Relaxed crystal structures

KAgPtF6 (P3m1), relaxed in r2SCAN:
{"group": "P3m1", "cell": {"a": 5.684, "c": 4.39}, "sites": [["K", "1b", "1/3", "2/3", 0.285], ["Ag", "1c", "2/3", "1/3", 0.7207], ["Pt", "1a", 0, 0, 0.0067], ["F", "3d", 0.1666, 0.8334, 0.7708], ["F", "3d", 0.83, 0.17, 0.2356]]}

KAgPdF6 (P3m1), relaxed in r2SCAN:
{"group": "P3m1", "cell": {"a": 5.594, "c": 4.453}, "sites": [["K", "1b", "1/3", "2/3", 0.285], ["Ag", "1c", "2/3", "1/3", 0.6818], ["Pd", "1a", 0, 0, 0.0108], ["F", "3d", 0.1653, 0.8347, 0.7746], ["F", "3d", 0.832, 0.168, 0.2426]]}

KAgPtF6 (P312), relaxed in r2SCAN:
{"group": "P312", "cell": {"a": 5.993, "c": 5.093}, "sites": [["K", "1a", 0, 0, 0], ["Ag", "1d", "1/3", "2/3", 0.5], ["Pt", "1f", "2/3", "1/3", 0.5], ["F", "6l", 0.3967, 0.3364, 0.2899]]}

KAgPdF6 (F-43m), relaxed in r2SCAN:
{"group": "F-43m", "cell": {"a": 7.992}, "sites": [["K", "4c", 0.25, 0.25, 0.25], ["Ag", "4d", 0.75, 0.75, 0.75], ["Pd", "4a", 0, 0, 0], ["F", "24f", 0.2392, 0, 0]]}

KAgPdF6 (I-4), relaxed in r2SCAN:
{"group": "I-4", "cell": {"a": 5.648, "c": 8.324}, "sites": [["K", "2c", 0, 0.5, 0.25], ["Ag", "2d", 0, 0.5, 0.75], ["Pd", "2a", 0, 0, 0], ["F", "4e", 0, 0, 0.2303], ["F", "8g", 0.2922, 0.1723, 0.0091]]}

KAgPtF6 (F-43m), relaxed in r2SCAN:
{"group": "F-43m", "cell": {"a": 8.039}, "sites": [["K", "4c", 0.25, 0.25, 0.25], ["Ag", "4d", 0.75, 0.75, 0.75], ["Pt", "4a", 0, 0, 0], ["F", "24f", 0.2413, 0, 0]]}

KAgNiF6 (F-43m), relaxed in r2SCAN:
{"group": "F-43m", "cell": {"a": 7.823}, "sites": [["K", "4c", 0.25, 0.25, 0.25], ["Ag", "4d", 0.75, 0.75, 0.75], ["Ni", "4a", 0, 0, 0], ["F", "24f", 0.2269, 0, 0]]}
